Relaxed structures: amorphous La50Ba38Nb12 oxide

A learned potential made each cell by melting and quenching, and DFT then relaxed it at 0 K.

A cell of the glass, with its volume free (Ba16La21Nb5O60), relaxed in r2SCAN+rVV10:
102
Lattice="12.5315 0 0 0 12.5315 0 0 0 12.5315" pbc="T T T"
La 3.661 4.636 0.084
O 8.093 2.039 0.488
O 2.594 2.722 0.536
O 5.466 1.61 0.63
O 9.878 11.473 0.716
O 11.894 2.516 0.784
O 5.608 6.84 0.826
O 9.744 7.809 1.061
O 8.765 4.804 1.295
O 2.227 6.218 1.492
O 6.673 10.362 1.581
La 7.986 12.48 1.606
La 6.739 3.723 1.688
Ba 11.704 0.349 1.8
O 0.291 8.367 1.82
O 3.894 11.838 1.865
O 12.112 5.542 1.984
O 4.278 9.148 2.087
O 4.537 4.411 2.209
La 0.838 3.386 2.481
Ba 1.974 10.134 2.541
La 4.299 6.8 2.683
La 9.926 6.086 2.826
Ba 10.431 9.555 2.791
Nb 5.269 10.905 2.793
Nb 0.856 6.797 2.882
Ba 4.157 1.806 2.961
O 1.635 1.358 3.221
O 9.678 0.258 3.35
O 6.197 12.452 3.254
O 7.05 3.071 3.758
O 2.139 7.869 3.968
La 9.345 2.555 4.138
O 11.712 2.9 4.06
O 1.5 5.294 4.123
O 11.894 7.239 4.133
O 8.856 7.841 4.147
O 4.808 10.37 4.567
O 9.42 4.87 4.699
O 1.087 10.742 4.788
O 5.135 6.731 4.91
Ba 0.197 0.753 5.266
O 10.574 9.647 5.507
Ba 11.891 5.021 5.646
Ba 6.987 4.926 5.712
La 0.285 8.842 5.788
La 2.973 6.521 5.905
Nb 9.15 8.314 5.91
La 5.764 8.653 6.111
O 7.919 9.707 6.147
Ba 9.266 11.883 6.191
O 9.036 1.91 6.27
La 3.031 11.069 6.297
O 3.302 8.719 6.568
O 7.834 7.183 6.887
O 1.755 0.247 7.149
O 1.049 6.755 7.124
O 10.528 7.51 7.142
O 11.263 0.411 7.528
O 5.464 3.362 7.593
O 0.457 3.531 7.634
O 4.502 12.04 7.785
La 7.428 2.09 7.914
O 0.819 9.983 7.91
O 8.813 4.007 8.025
O 4.881 6.641 8.1
La 10.907 2.677 8.153
Ba 3.303 1.752 8.337
O 5.631 9.265 8.38
O 7.816 12.39 8.442
La 9.284 6.066 8.688
La 0.275 12.129 8.947
La 0.955 5.36 9.019
La 11.649 8.649 9.043
Ba 2.791 8.878 9.209
La 5.192 4.579 9.446
Nb 5.925 7.701 9.438
La 5.929 11.434 9.425
O 11.353 4.788 9.736
O 7.086 6.182 9.713
O 11.183 10.58 10.05
O 11.349 1.626 10.127
O 2.938 4.386 10.147
O 0.794 7.501 10.138
O 5.165 1.315 10.316
O 7.969 2.323 10.279
Ba 9.509 0.009 10.416
O 10.053 7.53 10.409
O 1.964 0.628 10.474
O 4.567 7.479 10.672
O 6.887 8.851 10.758
Ba 0.813 2.717 11.188
O 4.196 10.764 11.169
Nb 6.62 1.775 11.549
O 7.115 12.426 11.582
O 5.937 3.856 11.677
Ba 9.212 9.543 11.762
Ba 9.962 3.406 11.925
La 3.628 0.359 12.057
Ba 7.795 6.476 12.216
Ba 11.971 6.96 12.282
La 5.202 9.092 12.489

A cell of the glass, with its volume free (Ba16La21Nb5O60), relaxed in r2SCAN+rVV10:
102
Lattice="12.564 0 0 0 12.564 0 0 0 12.564" pbc="T T T"
O 11.672 2.337 0.01
O 11.657 7.496 0.086
O 8.932 11.878 0.085
O 3.888 8.795 0.525
O 4.506 0.584 0.785
La 0.274 0.199 0.946
O 1.986 1.96 0.864
O 5.761 3.336 0.891
O 9.092 9.301 1.288
La 3.713 11.037 1.255
La 0.655 3.785 1.357
La 2.948 6.77 1.367
Ba 9.55 2.352 1.517
La 9.604 6.736 1.484
Ba 6.368 8.72 1.77
O 6.933 11.272 1.764
O 8.689 4.634 1.863
Nb 8.918 11.114 1.892
O 10.861 11.49 2.012
La 6.426 5.179 2.146
O 1.633 11.179 2.15
La 4.176 2.452 2.181
Ba 12.369 9.302 2.335
O 2.611 4.468 2.454
O 4.662 6.78 2.807
O 8.682 0.351 3
O 11.792 4.14 3.13
O 7.848 6.997 3.06
O 1.763 7.686 3.073
O 12.554 1.106 3.212
O 10.765 7.525 3.193
O 4.804 10.283 3.364
O 5.471 3.896 3.778
O 8.682 10.397 3.855
O 4.827 0.929 3.962
La 6.542 11.842 4.081
Ba 2.274 12.407 4.216
La 10.652 12.37 4.32
La 3.335 8.85 4.458
Ba 9.195 4.161 4.569
O 12.344 10.63 4.644
La 3.592 5.249 4.656
Ba 12.52 6.376 4.676
La 0.14 2.77 4.84
La 9.036 8.043 4.776
O 10.634 1.926 5.617
O 1.58 4.422 5.654
O 10.154 6.003 5.693
La 5.715 2.342 5.767
O 2.981 10.571 5.91
O 3.894 7.248 5.974
O 0.708 8.443 6.136
O 7.262 0.09 6.276
O 1.381 1.221 6.268
Nb 12.124 9.94 6.383
O 7.744 3.204 6.549
O 4.577 4.202 6.465
O 10.683 11.554 6.571
O 7.826 7.886 6.738
O 10.625 8.854 6.735
La 8.947 1.496 7.287
O 4.441 1.219 7.436
Ba 5.91 6.272 7.409
La 2.849 12.13 7.528
Ba 8.624 10.271 7.559
Ba 2.732 3.269 7.784
O 0.532 10.745 7.823
Ba 12.112 0.648 7.867
Ba 2.403 8.144 7.924
Ba 9.959 6.605 8.046
Ba 5.991 12.328 8.945
O 3.462 5.761 9.011
O 10.53 2.243 9.1
O 3.248 10.396 9.195
O 8.56 12.459 9.191
O 1.716 0.639 9.455
O 7.793 5.73 9.6
O 5.887 7.892 9.733
O 11.925 6.018 9.936
O 8.835 8.449 9.884
La 1.049 10.999 10.272
Ba 12.309 3.485 10.413
O 12.448 8.83 10.372
O 2.436 3.644 10.527
Nb 7.492 7.312 10.472
O 5.363 1.449 10.659
Nb 2.901 5.485 10.748
O 2.146 7.417 10.737
La 9.87 0.827 10.869
La 4.32 9.219 10.86
Ba 6.537 3.699 11.1
Nb 0.167 7.148 11.146
O 11.761 11.894 11.336
La 3.151 1.32 11.363
O 5.606 10.937 11.408
Ba 10.228 9.781 11.578
O 8.233 2.021 11.892
O 4.311 5.638 11.885
O 2.237 11.771 12.032
O 1.202 5.548 12.106
O 7.505 7.03 12.323
La 6.614 0.263 12.448

A cell of the glass, with its volume free (Ba16La21Nb5O60), relaxed in r2SCAN+rVV10:
102
Lattice="12.4716 0 0 0 12.4716 0 0 0 12.4716" pbc="T T T"
O 6.282 12.207 0.106
O 3.022 9.709 0.153
O 9.581 7.962 0.49
La 8.171 1.08 0.635
O 0.111 7.379 0.594
O 3.724 3.834 0.85
Ba 8.48 5.56 1.079
La 11.617 12.067 1.27
Ba 1.46 2.46 1.388
O 9.396 11.654 1.378
O 6.273 9.43 1.541
O 12.21 4.205 1.883
O 4.56 7.067 1.897
O 8.84 2.969 1.964
Ba 2.047 8.183 2.124
O 12.369 10.103 2.179
La 5.495 11.519 2.316
La 10.971 8.203 2.396
O 3.565 0.574 2.525
O 7.069 0.558 2.643
O 11.962 1.066 2.937
La 4.066 4.992 2.884
La 10.799 3.092 3.212
O 10.042 5.633 3.4
O 2.199 3.666 3.598
La 5.647 8.406 3.614
O 3.645 9.588 3.793
O 0.075 7.457 3.926
Ba 1.606 11.334 3.904
Ba 9.069 11.458 3.881
O 2.761 6.438 4.099
Ba 7.085 2.491 4.161
La 3.428 1.879 4.405
O 6.706 10.455 4.441
La 0.76 5.318 4.547
O 10.039 9.073 4.488
O 7.446 6.593 4.591
O 5.02 3.978 4.819
Nb 9.067 5.745 4.969
O 8.235 0.664 5.549
O 11.767 3.533 5.592
O 8.667 4.064 5.619
O 5.137 1.155 5.689
La 2.852 8.08 5.787
O 1.994 0.871 5.932
O 5.216 7.909 5.937
La 11.817 8.495 5.928
O 1.202 9.891 5.877
O 9.936 6.672 6.313
La 6.333 11.885 6.282
Ba 8.058 8.739 6.37
La 5.76 5.706 6.548
O 0.694 6.613 6.641
La 0.245 1.891 6.958
Ba 9.071 1.933 7.42
O 3.75 5.86 7.376
Ba 4.224 2.806 7.608
O 10.402 9.207 7.932
O 5.093 10.728 7.914
Ba 2.464 11.205 7.894
O 11.196 12.227 7.896
Ba 11.306 5.146 7.964
O 7.007 7.09 7.979
O 8.259 11.239 7.969
O 2.815 8.62 8.12
O 1.419 3.8 8.176
O 6.419 1.65 8.512
Nb 10.003 10.912 8.499
La 5.09 8.441 8.664
O 11.234 2.459 8.854
La 2.065 6.508 8.876
O 1.4 1.218 9.063
O 5.77 4.285 9.157
O 8.514 3.955 9.352
Nb 6.975 2.908 9.829
Nb 1.704 3.07 9.911
O 12.307 6.511 9.914
Ba 6.329 11.754 9.976
Ba 8.062 6.515 10.128
O 3.496 2.64 10.211
La 12.133 0.363 10.297
O 0.939 10.571 10.335
O 10.224 10.931 10.334
O 3.996 7.078 10.428
O 8.286 1.545 10.54
O 6.428 9.11 10.558
O 3.658 11.764 10.583
O 2.035 4.816 10.731
La 10.201 2.98 10.872
Ba 11.594 8.59 11.038
O 0.371 2.745 11.236
La 4.532 4.852 11.276
Nb 2.302 11.023 11.544
O 6.248 2.962 11.573
O 10.181 5.062 11.725
O 6.413 6.156 11.989
O 10.776 1.019 12.057
La 12.469 5.377 12.16
La 5.106 8.146 12.318
Ba 4.328 1.399 12.398
Ba 8.219 9.926 12.389
O 1.395 12.435 12.402

A cell of the glass, with its volume free (Ba16La21Nb5O60), relaxed in r2SCAN+rVV10:
102
Lattice="12.33 0 0 0 12.33 0 0 0 12.33" pbc="T T T"
La 5.006 0.923 0.126
O 1.069 4.601 0.248
O 3.88 8.578 1.066
O 1.04 10.724 1.064
O 0.394 1.467 1.166
La 6.135 4.418 1.211
O 3.985 5.253 1.215
O 9.698 6.279 1.159
Nb 1.978 9.058 1.214
O 6.621 9.765 1.175
O 10.166 9.887 1.386
La 2.537 3.336 1.5
O 8.649 0.284 1.588
La 11.021 12.008 1.643
O 0.702 7.787 1.663
O 4.896 2.573 1.887
O 3.842 0.054 2.012
O 8.107 2.828 2.071
Ba 12.014 5.503 2.188
La 4.89 10.322 2.647
Ba 8.209 8.229 2.743
Nb 7.974 1.166 3.143
O 6.879 5.843 3.127
O 2.444 9.394 3.168
Ba 4.437 6.79 3.342
O 6.554 12.223 3.449
O 1.41 3.745 3.511
Ba 1.757 11.865 3.453
Ba 11.63 8.818 3.68
La 4.7 1.471 3.844
O 11.644 11.516 3.752
La 8.398 4.375 3.925
O 5.852 8.887 4.103
O 10.699 4.107 4.213
O 9.393 1.063 4.308
O 9.89 6.523 4.346
Ba 11.96 2.032 4.443
O 6.898 2.388 4.412
O 4.211 3.689 4.846
O 0.374 6.402 4.794
O 3.864 11.387 4.935
O 8.71 9.433 5.072
La 2.252 4.742 5.54
Nb 11.215 5.559 5.462
O 3.375 6.817 5.655
O 2.02 0.931 5.8
La 6.758 10.433 5.768
La 2.602 9.053 5.851
O 0.388 9.46 5.935
Ba 10.476 11.081 5.972
Ba 8.022 7.03 6.155
O 7.927 4.355 6.297
O 5.153 0.98 6.392
La 5.802 3.373 6.395
O 12.12 4.12 6.505
Nb 3.533 0.078 6.669
O 10.547 6.478 6.996
Ba 8.766 1.728 7.067
O 11.272 0.961 7.195
O 8.004 11.686 7.33
O 6.605 8.787 7.372
O 3.771 10.722 7.526
La 0.915 2.088 7.732
O 2.634 3.805 7.69
Ba 4.566 7.095 8.071
O 2.247 8.334 8.057
Ba 12.092 8.288 8.103
O 3.023 0.923 8.335
O 5.914 2.768 8.627
Ba 10.101 4.744 8.815
O 7.989 6.398 8.995
La 8.265 8.804 9.071
O 10.312 9.935 9.113
Ba 6.058 12.009 9.124
La 3.765 2.978 9.549
La 10.953 12.241 9.471
O 9.407 2.044 9.581
La 2.799 9.931 9.752
O 4.566 5.137 9.865
O 0.393 1.734 9.961
La 6.791 4.605 9.968
O 0.645 11.046 10.139
O 4.297 8.232 10.263
O 6.882 9.933 10.423
O 10.654 6.588 10.65
O 3.741 11.725 11.076
O 9.035 4.434 11.249
O 7.045 0.255 11.424
Ba 2.781 6.273 11.521
La 1.616 0.279 11.636
O 8.645 8.249 11.562
O 1.742 8.685 11.647
Ba 11.469 9.058 11.612
La 8.504 1.934 11.721
O 3.114 2.184 11.726
O 6.346 2.992 11.674
Ba 11.69 3.123 11.725
O 10.237 12.311 11.65
Nb 9.097 6.356 11.765
La 5.871 8.283 11.816
O 7.031 6.121 11.953
La 8.294 10.728 12.249

A cell of the glass, with its volume free (Ba16La21Nb5O60), relaxed in r2SCAN+rVV10:
102
Lattice="12.4341 0 0 0 12.4341 0 0 0 12.4341" pbc="T T T"
O 9.284 2.43 0.086
O 11.318 5.065 0.225
O 4.354 9.239 0.172
Ba 6.452 7.473 0.567
Ba 0.256 10.52 0.907
O 4.871 12.114 0.938
La 10.832 0.989 1.368
La 0.725 4.008 1.373
Ba 6.945 1.099 1.507
La 9.33 4.411 1.503
Ba 2.579 7.271 1.5
O 8.531 9.47 1.564
Nb 4.42 10.473 1.578
La 5.095 4.192 2.167
Ba 10.574 7.855 2.343
O 2.805 3.841 2.458
O 0.497 8.675 2.451
O 2.83 10.593 2.547
O 7.553 3.454 2.718
O 5.743 9.868 2.743
O 9.141 0.184 2.779
O 10.804 2.888 2.801
O 6.1 6.351 2.757
O 0.011 12.273 2.757
Ba 2.732 0.972 2.904
O 5.023 1.979 2.924
O 0.532 5.419 3.227
O 9.633 5.726 3.548
La 7.907 10.728 3.784
O 2.966 7.332 3.947
O 9.936 9.783 4.137
La 7.429 5.342 4.383
La 1.768 9.216 4.39
La 8.947 1.903 4.489
La 11.463 4.448 4.635
La 2.579 5.099 4.58
La 11.536 11.399 4.715
O 7.153 0.388 4.809
O 4.982 4.562 4.756
Ba 5.329 8.091 4.759
La 5.495 2.114 5.256
O 3.35 0.787 5.384
O 7.589 3.405 5.727
O 1.117 3.561 5.674
O 12.418 9.528 5.809
O 10.022 0.244 5.894
O 7.106 9.787 5.938
Ba 10.247 8.109 6.13
O 3.406 9.325 6.082
O 10.484 2.786 6.385
O 11.149 5.798 6.436
O 7.086 6.563 6.382
O 0.173 0.411 6.612
La 2.111 1.931 6.898
O 2.913 5.887 6.854
Ba 4.546 11.346 6.971
O 4.186 2.923 7.122
La 5.19 5.182 7.216
Ba 7.905 11.926 7.197
Nb 11.138 1.292 7.35
Ba 8.987 4.687 7.624
O 6.031 1.21 7.694
La 2.842 7.966 7.898
Ba 0.517 4.984 7.957
La 6.991 8.363 8.212
O 4.918 7.242 8.306
O 9.392 8.515 8.533
O 10.163 0.248 8.617
O 12.183 2.3 8.67
Nb 4.853 2.034 8.956
O 6.464 10.68 8.955
O 3.861 0.3 9.089
O 5.516 3.917 9.217
O 3 2.768 9.476
O 7.549 6.158 9.471
O 1.519 6.869 9.529
Ba 10.953 10.342 9.476
O 3.739 9.633 9.646
O 8.94 3.294 9.763
O 11.16 5.528 9.824
O 0.98 10.597 9.837
Ba 8.502 0.88 10.518
Ba 1.551 0.974 10.451
Ba 3.471 5.14 10.497
La 9.338 7.069 10.526
O 5.906 1.524 10.558
La 5.353 11.461 10.697
La 10.944 3.44 10.842
Nb 2.359 9.912 10.848
La 7.07 4.31 10.885
O 7.909 8.932 11.161
La 0.113 6.778 11.321
O 10.53 8.792 11.936
O 2.687 11.421 11.856
O 1.539 8.644 11.969
O 10.203 11.516 11.954
O 7.46 11.45 12.08
O 0.025 2.122 12.327
O 1.689 5.482 12.306
O 8.352 5.799 12.271
Nb 8.845 10.109 12.295
O 5.298 5.045 12.351

A cell of the glass, with its volume free (Ba16La21Nb5O60), relaxed in r2SCAN+rVV10:
102
Lattice="12.2783 0 0 0 12.2783 0 0 0 12.2783" pbc="T T T"
Nb 7.497 9.764 0.146
La 2.002 8.542 0.186
La 10.658 2.552 0.306
O 3.851 7.161 0.257
Ba 7.708 1.027 0.467
La 5.242 3.349 0.549
La 6.109 6.938 0.514
La 11.017 9.938 0.479
Ba 1.646 3.965 0.605
O 8.67 8.248 0.733
O 8.583 3.642 0.82
O 8.841 10.989 0.785
La 9.998 6.199 0.919
O 0.91 10.649 0.922
O 11.904 7.752 0.954
O 2.218 0.993 1.245
Ba 4.33 11.43 1.291
O 11.061 0.628 1.45
O 11.487 4.389 1.427
O 6.341 9.526 1.565
O 5.547 1.389 1.839
O 3.782 4.221 2.048
O 6.54 6.245 2.64
La 0.668 0.09 2.659
O 2.292 8.559 2.678
O 11.052 9.988 3.049
La 9.552 11.84 2.963
Ba 3.895 6.489 3.195
Ba 7.621 3.88 3.318
La 0.072 7.912 3.265
O 8.199 1.382 3.361
O 10.278 6.432 3.396
Ba 8.055 8.29 3.531
Ba 3.346 2.322 3.651
O 0.595 2.371 3.666
La 11.385 4.282 3.8
O 3.891 11.865 3.862
La 6.156 0.337 4.035
O 0.91 5.763 4.128
O 7.974 10.993 4.432
La 2.593 10.07 4.669
O 10.707 0.33 4.819
O 5.794 2.387 4.941
O 1.141 11.814 5.083
O 9.399 3.622 5.345
O 6.384 9.031 5.408
O 0.486 8.881 5.5
La 0.364 1.616 5.833
O 3.999 6.134 5.815
La 8.759 1.248 5.904
La 11.088 10.563 5.931
O 9.11 9.013 6.004
La 1.915 5.102 6.114
Ba 10.861 6.974 6.183
O 11.818 4.141 6.257
Nb 7.575 10.259 6.33
O 2.32 2.75 6.361
O 6.591 12.036 6.414
O 3.505 9.922 6.691
Ba 6.152 4.177 6.817
Ba 3.957 0.347 6.893
La 5.071 7.908 7
O 9.083 11.458 7.138
O 10.76 1.752 7.205
Nb 10.156 3.776 7.322
O 8.431 2.863 7.792
O 9.607 5.521 7.799
O 0.978 6.261 7.82
Ba 1.623 8.788 8.041
O 6.802 9.699 8.043
O 6.2 6.311 8.2
O 11.867 11.003 8.172
O 10.93 8.33 8.407
O 4.601 3.008 8.511
O 11.136 3.674 9.021
Ba 8.274 7.655 9.124
O 3.88 8.192 9.101
O 5.107 0.079 9.179
Ba 1.513 3.319 9.179
Ba 7.622 12.245 9.22
La 11.017 1.079 9.43
O 2.691 1.009 9.54
Nb 11.164 9.855 9.555
La 11.777 6.185 9.735
Nb 4.477 1.805 9.888
Ba 4.051 5.843 10.03
La 4.944 9.996 9.988
Ba 8.121 4.04 10.269
O 9.462 9.885 10.337
O 0.135 8.82 10.576
O 9.311 1.619 10.728
O 1.352 5.383 10.761
O 11.654 11.424 10.798
O 6.108 1.986 10.902
O 9.798 5.983 10.934
O 0.18 2.024 11.044
O 6.665 8.593 11.071
O 3.573 2.963 11.212
O 3.182 10.407 11.425
La 1.52 0.017 11.486
O 6.061 5.098 11.508
O 6.512 11.22 11.586
